Relaxed structures: amorphous As24Ge22Sb22Te32

A learned potential made each cell by melting and quenching, and DFT then relaxed it at 0 K.

A cell of the glass, with its volume free (As24Ge22Sb22Te32), relaxed in r2SCAN+rVV10:
100
Lattice="14.5393 0 0 0 14.5393 0 0 0 14.5393" pbc="T T T"
As 8.805 3.549 0.032
Ge 13.383 8.407 0.146
As 6.198 1.654 0.203
Te 7.076 8.398 0.288
As 2.156 11.354 0.425
Ge 5.658 10.519 0.648
Sb 10.779 1.913 0.72
As 9.487 11.582 0.691
Te 0.047 14.118 0.922
Ge 9.536 9.103 1.094
As 1.06 7.684 1.203
As 11.811 11.269 1.492
Te 1.472 2.425 1.97
As 12.411 3.622 2.047
Te 8.286 5.438 2.308
Ge 1.97 9.759 2.274
Sb 3.597 13.485 2.262
As 5.098 2.719 2.391
Ge 5.075 11.301 2.878
Sb 11.565 13.575 2.861
Sb 3.058 4.599 3.004
Ge 10.848 5.175 3.19
Te 12.14 7.445 3.287
As 8.809 1.338 3.36
Sb 0.234 6.308 3.375
Te 4.875 7.351 3.375
Ge 14.144 13.193 3.37
Ge 7.186 3.282 3.637
Te 14.361 10.57 3.642
Te 8.831 9.667 3.749
As 4.764 0.815 3.906
As 12.831 2.024 3.865
Ge 3.663 9.623 4.146
Ge 7.132 11.617 4.139
Ge 2.362 1.464 4.257
Ge 8.138 13.87 4.72
Sb 7.24 6.916 4.909
Ge 10.613 1.96 4.99
Te 10.5 12.755 5.344
Te 0.718 14.314 5.471
Sb 13.574 3.978 5.611
Te 2.268 3.658 5.699
Te 10.489 4.501 5.704
Sb 1.361 8.524 5.694
Te 6.432 4.314 5.888
Sb 3.753 12.244 6.056
Ge 6.189 11.198 6.397
Sb 11.368 8.813 6.57
Ge 7.232 14.436 7.01
Te 13.652 7.126 7.12
Te 4.634 0.281 7.188
As 6.253 8.882 7.169
Sb 10.893 0.769 7.389
Te 2.87 6.933 7.556
Sb 13.234 12.134 7.576
Ge 0.745 10.342 7.766
Sb 13.276 2.443 8.081
Te 9.711 7.123 8.122
Te 8.412 1.841 8.328
As 6.946 12.429 8.386
Ge 4.213 8.966 8.535
Te 9.29 11.313 8.717
Sb 3.026 11.388 8.658
As 12.11 10.041 8.835
Ge 8.056 8.975 8.904
Te 1.708 0.079 9.245
As 14.181 8.7 9.273
Te 4.141 3.791 9.532
Te 12.341 4.677 9.53
Te 12.329 13.526 9.974
Sb 1.65 2.772 10.323
As 5.035 0.317 10.722
As 4.63 8.364 10.921
As 7.326 13.976 11.021
As 5.859 2.636 11.122
Sb 10.6 3.142 11.158
Te 7.716 5.718 11.323
Te 0.791 10.909 11.364
Sb 0.147 13.731 11.435
Te 2.096 7.461 11.453
Sb 7.65 8.534 11.632
Sb 4.274 10.891 11.711
Te 10.463 9.032 12.082
As 7.057 11.786 12.166
Te 13.51 6.713 12.529
As 3.465 14.102 12.532
Sb 9.9 11.727 12.596
Te 12.485 1.987 12.933
Te 8.314 0.978 12.961
Sb 2.251 1.896 13.042
Sb 9.981 5.313 12.959
Ge 4.686 2.989 13.266
Te 0.372 4.567 13.665
Ge 2.257 6.375 13.871
Ge 0.062 10.518 13.875
As 3.683 9.681 14.013
As 12.991 12.393 14.169
Te 4.625 5.373 14.478
As 6.767 12.569 14.451
Ge 4.869 14.113 14.529

A cell of the glass, with its volume free (As24Ge22Sb22Te32), relaxed in r2SCAN+rVV10:
100
Lattice="14.4166 0 0 0 14.4166 0 0 0 14.4166" pbc="T T T"
As 3.752 3.885 0.08
Sb 0.289 7.935 0.247
Ge 10.581 7.548 0.293
Te 4.349 7.386 0.667
Te 5.434 14.382 0.7
Te 12.716 2.598 0.831
As 1.417 4.185 0.949
Ge 6.946 2.03 1.304
As 9.343 1.811 1.698
As 12.614 6.999 1.656
Ge 1.918 6.468 1.928
Sb 9.68 4.544 2.005
As 1.356 9.923 1.971
Te 5.654 11.007 2.008
Ge 1.585 12.496 1.961
Te 8.895 8.351 2.131
Te 13.133 12.913 2.193
Sb 7.066 5.739 2.356
Te 9.335 12.583 2.379
Ge 3.776 9.213 2.516
Sb 12.173 9.334 2.928
Te 1.703 2.223 3.539
Te 6.016 3.185 3.451
Sb 12.773 0.767 3.841
Sb 9.776 0.461 3.991
As 0.127 9.925 4.054
Sb 4.064 0.586 4.15
As 0.402 5.877 4.196
Sb 2.863 4.722 4.441
Te 2.787 12.482 4.743
Ge 7.762 6.329 4.846
Te 11.266 3.657 4.898
Ge 11.195 8.165 5.132
Te 3.647 8.296 5.063
Te 6.788 13.61 5.089
As 7.296 8.737 5.347
Ge 5.198 11.291 5.313
Ge 10.116 5.97 5.454
Ge 0.804 7.928 5.563
Ge 13.563 4.528 5.849
As 12.115 11.32 5.849
Te 13.563 13.462 6.026
As 9.643 11.656 6.08
As 0.212 2.386 6.379
As 9.408 9.232 6.542
Te 6.264 5.086 6.572
As 4.218 1.418 6.754
As 12.986 8.038 6.85
Sb 2.593 3.549 7.112
Sb 5.608 7.763 7.298
Sb 11.157 0.774 7.569
Te 1.261 10.715 7.612
As 10.29 5.567 7.847
Sb 6.662 14.277 7.823
Ge 12.769 5.772 7.862
Te 2.229 0.243 8.026
Te 1.924 6.525 8.018
Te 5.019 11.079 8.145
Sb 8.588 2.112 8.165
Sb 12.908 10.279 8.312
Te 8.723 12.107 8.547
Te 13.084 2.494 8.693
Sb 10.365 7.885 9.183
Sb 2.866 12.341 9.453
Sb 2.233 8.759 9.652
Te 5.87 3.763 9.81
Ge 14.23 5.628 9.911
Sb 10.953 13.381 9.903
Te 7.664 7.728 10.036
As 9.956 3.977 10.387
Ge 9.076 0.853 10.524
Te 14.079 8.23 10.722
Te 14.057 13.98 10.723
As 2.249 2.705 10.793
Ge 7.829 5.222 10.851
Te 11.499 6.034 11.198
Te 6.934 14.001 11.278
Te 3.898 6.646 11.444
As 3.75 0.984 11.646
Ge 5.942 1.992 11.689
Ge 0.304 11.561 11.825
Ge 0.532 1.586 12.221
Te 4.909 10.377 12.158
As 9.712 2.396 12.37
Ge 2.62 4.543 12.392
Sb 10.859 9.334 12.604
As 13.22 3.31 12.723
Te 8.807 11.228 12.934
Ge 3.003 8.662 13.073
As 0.398 5.137 13.291
As 7.447 5.436 13.285
Ge 7.434 2.981 13.408
Te 2.124 12.627 13.53
Te 12.815 11.058 13.764
As 9.873 5.284 13.869
Ge 3.543 1.484 14.037
Sb 6.688 9.518 14.195
Sb 12.437 14.291 14.217
As 1.261 0.572 14.403
Sb 9.493 14.001 14.356

A cell of the glass, with its volume free (As24Ge22Sb22Te32), relaxed in r2SCAN+rVV10:
100
Lattice="14.5378 0 0 0 14.5378 0 0 0 14.5378" pbc="T T T"
Ge 8.045 2.284 0.182
Te 7.371 8.931 0.19
Ge 5.813 6.668 0.387
Te 2.761 8.495 0.507
Ge 9.938 7.865 1.033
Ge 0.166 2.198 1.119
Sb 13.675 9.546 1.08
Te 4.914 12.24 1.133
Te 8.012 5.089 1.166
Te 10.991 10.327 1.157
Sb 11.755 14.225 1.43
As 2.079 0.693 1.49
Ge 0.451 4.51 1.826
As 2.895 4.751 2.006
Te 9.411 1.017 2.185
Te 5.769 1.745 2.269
Te 0.643 11.616 2.464
Te 11.226 4.01 2.85
Ge 11.225 6.621 2.857
Te 5.255 7.092 3.112
Sb 6.264 9.965 3.211
Sb 3.165 2.394 3.276
As 13.34 0.51 3.486
Ge 7.281 5.495 3.665
Te 7.949 12.577 3.919
Ge 14.359 5.006 4.191
Te 13.322 7.445 4.328
Ge 13.707 12.747 4.316
Ge 9.26 6.774 4.375
Ge 6.84 0.464 4.646
Te 11.618 11.222 4.624
Te 8.497 9.222 4.766
As 4.07 10.141 4.83
Sb 2.216 7.664 5.198
Te 4.39 14.104 5.234
Te 11.551 1.045 5.328
Sb 12.418 3.856 5.629
Te 6.535 3.927 5.755
Te 1.941 4.919 5.788
Ge 4.738 11.815 6.391
Te 0.631 13.14 6.412
As 9.102 3.783 6.487
Sb 4.777 8.176 6.494
Ge 8.543 12.344 6.489
As 9.809 6.135 6.624
As 10.901 11.773 7.115
Te 0.124 2.772 7.415
Te 8.185 0.249 7.493
Te 0.876 8.763 7.46
As 10.598 9.335 7.548
As 6.877 10.858 7.549
Sb 13.29 0.352 7.641
As 7.711 6.772 7.8
Ge 3.222 9.371 8.443
Te 4.109 1.249 8.487
As 3.409 11.857 8.478
Ge 8.385 9.005 8.559
Sb 12.647 6.46 8.857
Ge 5.854 3.462 9.002
As 8.795 3.533 8.974
Te 4.216 5.619 9.029
Ge 6.308 14.429 9.277
As 11.168 2.801 9.381
Te 13.548 10.917 9.39
As 9.151 5.89 9.643
Ge 11.761 8.967 9.724
Sb 5.766 11.85 9.785
Sb 0.659 5.739 9.967
Te 9.323 12.096 10.143
Sb 11.963 13.068 10.382
Te 0.016 0.75 10.658
As 11.679 4.824 10.771
As 3.213 8.639 10.983
As 7.841 9.016 10.995
Sb 2.793 1.603 11.12
Ge 7.524 1.051 11.159
As 0.848 8.04 11.319
Sb 10.259 1.325 11.443
As 4.592 6.556 11.448
Te 5.955 3.061 11.742
Sb 10.198 9.861 11.84
Te 3.469 13.493 11.806
Sb 8.026 6.476 11.979
Sb 13.96 4.082 12.093
As 2.816 5.093 12.481
Sb 13.931 10.611 12.88
Ge 3.272 10.19 13.042
As 12.188 12.637 12.994
Te 10.659 7.049 13.077
Ge 14.088 14.227 13.082
Te 9.931 3.464 13.196
Sb 5.834 10.927 13.31
Ge 1.429 6.887 13.429
Te 7.665 14.175 13.402
Sb 1.532 12.351 13.848
As 2.029 2.133 13.974
Sb 5.008 0.185 14.342
As 12.845 1.519 14.263
As 3.762 3.852 14.437
Sb 13.7 5.929 14.439

A cell of the glass, with its volume free (As24Ge22Sb22Te32), relaxed in r2SCAN+rVV10:
100
Lattice="14.428 0 0 0 14.428 0 0 0 14.428" pbc="T T T"
Ge 7.441 9.464 0.176
Ge 1.725 4.461 0.319
Te 2.545 9.257 0.586
As 5.136 5.758 0.94
Te 8.605 3.355 1.034
Ge 12.407 5.057 1
As 0.565 2.408 1.091
Ge 14.375 8.421 1.081
Te 11.044 7.38 1.221
Te 9.455 10.959 1.293
Te 11.527 0.587 1.362
Sb 2.622 0.839 1.815
Ge 4.599 2.591 2.041
As 2.868 5.903 1.955
Ge 10.983 3.098 2.127
Te 5.443 12.586 2.092
Sb 8.157 13.75 2.117
Te 6.439 8.351 2.372
Te 13.664 11.435 2.648
As 6.482 1.416 3.209
Te 8.154 5.056 3.168
Te 13.339 5.687 3.418
Sb 13.408 0.51 3.505
As 3.945 4.411 3.582
Ge 5.32 10.4 3.577
Sb 1.795 11.951 3.731
As 3.029 9.528 3.762
Ge 13.906 3.252 4.277
Te 9.342 8.251 4.521
As 10.263 2.339 4.561
Te 2.401 0.918 4.653
As 11.11 14.387 4.833
Sb 12.736 9.718 4.905
Sb 10.102 11.017 5.036
Sb 5.6 14.014 5.012
Sb 7.635 2.834 5.183
Sb 2.004 3.663 5.233
Te 1.335 7.067 5.388
Te 5.487 6.719 5.476
Ge 10.693 6.148 5.832
Ge 3.519 8.42 5.907
As 0.557 12.883 5.908
Te 6.276 10.983 5.973
Te 8.006 0.101 6.445
As 13.266 3.888 6.621
As 10.833 3.427 6.72
Sb 7.595 8.034 6.795
As 12.213 0.2 7.008
As 13.986 10.909 6.971
Ge 4.224 0.388 7.219
Ge 2.688 12.784 7.222
As 8.628 5.609 7.299
Te 12.064 7.902 7.464
Sb 0.142 6.612 7.914
Sb 4.035 10.177 7.855
Te 9.848 11.044 7.859
Ge 12.147 12.306 7.914
Te 4.286 2.944 8.044
As 10.373 1.381 8.171
Sb 0.005 2.189 8.322
Te 1.348 8.938 9.125
Te 5.816 13.684 9.213
As 9.226 6.504 9.466
Te 5.091 6.039 9.602
Te 1.66 12.969 9.62
Sb 6.008 8.876 9.798
Te 12.091 2.359 9.984
Sb 11.62 5.371 10.057
Ge 5.188 1.798 10.315
Te 0.719 4.139 10.305
Te 7.738 2.698 10.445
Te 12.507 13.112 10.398
Sb 9.695 13.603 10.385
Ge 7.475 5.247 10.735
Ge 3.985 12.522 10.776
As 1.558 7.405 11.402
Sb 2.141 1.855 11.479
Te 12.246 8.524 11.467
Ge 4.547 10.186 11.659
Sb 9.454 11.048 11.74
Ge 3.636 6.009 11.845
As 0.407 11.169 12.134
As 7.176 12.352 12.361
Ge 2.266 9.527 12.483
Te 10.522 4.787 12.594
As 8.257 8.211 12.595
Te 10.093 0.584 12.853
Ge 3.256 3.783 12.963
As 7.253 6.006 13.107
Ge 10.526 7.368 13.111
Te 3.729 13.912 13.052
Sb 14.341 1.07 13.235
As 5.1 7.217 13.396
Ge 13.279 9.824 13.587
Te 0.019 6.166 13.703
Sb 7.475 0.187 13.821
As 5.701 10.996 13.754
Sb 11.368 11.811 13.802
Sb 1.2 12.941 14.079
As 5.345 3.507 14.269

A cell of the glass, with its volume free (As24Ge22Sb22Te32), relaxed in r2SCAN+rVV10:
100
Lattice="14.4285 0 0 0 14.4285 0 0 0 14.4285" pbc="T T T"
Te 13.336 14.213 0.093
Ge 12.374 2.176 0.237
Sb 8.064 8.692 0.374
Sb 9.741 2.403 0.693
As 4.155 6.962 0.947
As 6.314 3.479 0.98
Ge 6.865 14.201 1.081
As 4.984 1.34 1.164
Te 12.85 8.158 1.18
Ge 1.446 1.963 1.349
Ge 11.668 5.682 1.319
As 1.963 5.875 1.474
Sb 1.318 12.024 1.461
Te 8.795 6.269 1.676
As 5.872 12.037 1.67
As 9.655 10.253 1.921
Te 13.723 3.556 2.025
Te 3.087 9.974 2.394
Te 9.131 0.292 2.456
Ge 2.796 3.812 2.6
Ge 7.783 11.334 3.035
Te 5.29 4.609 3.109
Sb 0.409 7.657 3.178
Sb 11.787 12.246 3.331
Sb 13.003 0.422 3.518
Sb 1.403 14.189 3.527
Te 14.096 10.67 3.736
Sb 4.743 1.164 3.833
Ge 5.017 12.932 3.857
Te 6.8 9.089 4.095
Ge 8.864 7.28 4.159
Sb 7.426 2.081 4.494
Ge 11.079 8.522 4.563
Te 12.767 6.376 4.7
Ge 3.303 11.239 4.676
Te 1.704 3.976 5.024
Te 3.934 7.175 5.106
Te 9.94 4.294 5.162
As 7.107 12.515 5.169
As 1.115 12.201 5.364
Ge 7.644 5.601 5.632
As 8.248 0.054 6.06
Te 11.319 11.96 6.103
Sb 12.103 0.271 6.3
Sb 2.458 1.416 6.284
Ge 3.784 9.457 6.376
Ge 7.579 10.362 6.472
Te 6.139 3.297 6.869
Ge 2.221 6.302 6.961
Te 13.028 3.47 7.165
Te 10.2 8.661 7.196
Te 1.302 9.049 7.385
As 0.042 0.057 7.549
Ge 6.434 0.791 7.547
Te 4.393 13.474 7.586
Ge 8.398 6.711 7.745
Sb 10.262 3.211 7.753
As 5.543 10.102 7.958
Sb 12.33 6.898 8.373
Ge 6.257 7.85 8.712
Te 2.526 2.737 8.816
As 0.353 12.375 8.902
Te 4.045 6.416 9.132
As 12.463 11.456 9.284
Sb 13.872 1.918 9.454
Sb 9.996 5.527 9.577
Te 11.324 0.467 9.749
Te 7.325 0.709 9.957
Sb 1.667 8.111 10.115
Te 0.115 5.533 10.24
Te 12.961 9.061 10.328
Te 8.781 11.705 10.437
Sb 4.942 13.539 10.404
Te 3.243 10.837 10.569
Ge 2.832 0.831 10.681
Sb 9.358 8.971 10.85
As 0.402 13.832 10.911
Te 6.658 4.022 11.151
Te 6.56 8.324 11.342
Sb 10.014 2.349 11.455
Sb 12.385 12.69 11.762
As 4.095 4.387 11.913
Ge 1.58 12.114 12.194
As 12.35 3.315 12.469
As 3.544 2.104 12.706
Ge 7.4 6.016 12.783
Sb 13.928 6.683 12.855
As 7.81 11.824 12.907
Ge 4.65 10.425 12.96
As 11.531 5.555 13.14
As 7.425 14.259 13.098
Te 14.119 10.692 13.236
As 9.792 0.464 13.307
As 1.227 2.717 13.409
Te 2.98 8.315 13.379
As 10.296 8.955 13.362
As 1.618 5.133 13.55
Ge 5.254 5.242 13.921
Te 3.361 12.985 13.903
Sb 10.264 11.576 14.075

A cell of the glass, with its volume free (As24Ge22Sb22Te32), relaxed in r2SCAN+rVV10:
100
Lattice="14.4265 0 0 0 14.4265 0 0 0 14.4265" pbc="T T T"
Ge 12.994 14.214 0.019
Ge 2.854 10.293 0.101
Te 11.669 8.693 0.171
Te 3.45 4.267 0.367
As 3.022 7.825 0.392
Te 6.235 8.6 0.435
Ge 10.904 11.185 0.561
As 8.45 11.203 0.717
As 7.181 2.656 0.904
Te 8.376 13.864 0.943
Te 0.591 11.3 0.986
Sb 8 5.245 1.193
Te 4.731 11.788 1.187
Ge 14.226 3.978 2
Te 2.43 0.607 2.19
Te 14.395 6.58 2.224
Sb 10.446 1.672 2.296
Sb 12.782 14.403 2.694
Ge 11.705 11.924 2.817
Te 9.826 7.776 2.88
Sb 5.743 2.073 3.097
Ge 3.964 4.156 3.356
Te 5.517 6.657 3.431
Te 11.982 3.836 3.454
Ge 3.832 11.666 3.579
Ge 8.06 13.931 3.671
Te 1.472 2.792 3.801
Te 12.785 9.71 3.921
Te 2.735 9.356 4.101
Sb 7.558 8.574 4.268
Sb 7.808 3.574 4.411
Ge 2.575 13.625 4.417
Te 9.797 12.034 4.554
As 9.388 1.402 4.721
Ge 10.128 5.794 4.794
Te 6.162 12.131 4.839
As 0.303 12.893 4.932
Ge 0.54 10.457 5.121
Te 0.652 5.442 5.688
Sb 4.404 6.678 6.056
Te 4.168 3.71 6.193
Sb 12.374 6.67 6.339
As 8.511 7.224 6.319
Sb 4.456 14.126 6.333
Sb 5.047 9.926 6.624
Sb 13.304 2.978 6.756
As 6.727 3.641 6.885
Te 12.013 0.35 7.286
As 11.079 4.463 7.288
As 6.65 6.098 7.421
Te 0.802 9.171 7.44
As 3.402 11.919 7.458
Sb 14.352 13.213 7.555
Te 10.879 9.101 7.687
Ge 8.752 12.018 7.712
Te 7.629 0.037 7.849
Te 1.901 0.802 7.949
Ge 0.196 6.25 8.313
Te 6.893 10.381 8.939
Te 2.981 6.226 9.036
Sb 13.145 10.018 9.246
Te 14.199 3.568 9.438
As 3.831 8.708 9.483
Sb 9.73 2.258 9.643
Ge 9.07 8.735 9.614
Ge 4.448 12.325 9.706
Ge 5.835 0.026 9.757
As 4.664 2.228 9.772
Te 10.554 12.013 9.777
Te 8.661 6.117 9.945
Sb 11.399 4.649 9.991
Ge 2.545 13.895 10.218
Sb 12.088 0.837 10.587
Te 13.136 7.663 10.867
As 5.51 7.853 11.151
As 2.167 9.36 11.207
Te 0.32 12.87 11.214
Sb 6.169 3.812 11.385
As 3.146 1.46 11.531
Sb 2.8 5.089 11.767
As 10.33 13.654 11.891
As 9.825 9.145 11.966
As 6.771 14.292 12.026
Sb 8.338 2.087 12.187
As 3.535 11.078 12.285
Ge 3.394 7.567 12.419
Sb 8.109 11.231 12.42
Ge 8.838 6.895 12.491
Ge 5.759 9.865 12.539
As 0.249 5.249 12.617
As 13.809 9.062 13.083
As 12.028 12.359 13.123
As 4.677 0.466 13.221
Te 12.308 2.061 13.343
As 6.64 6.36 13.534
Ge 5.333 2.771 13.737
Te 10.269 5.141 13.814
Sb 1.12 13.649 13.892
Sb 0.759 3.025 14.038
Ge 0.657 7.166 14.199
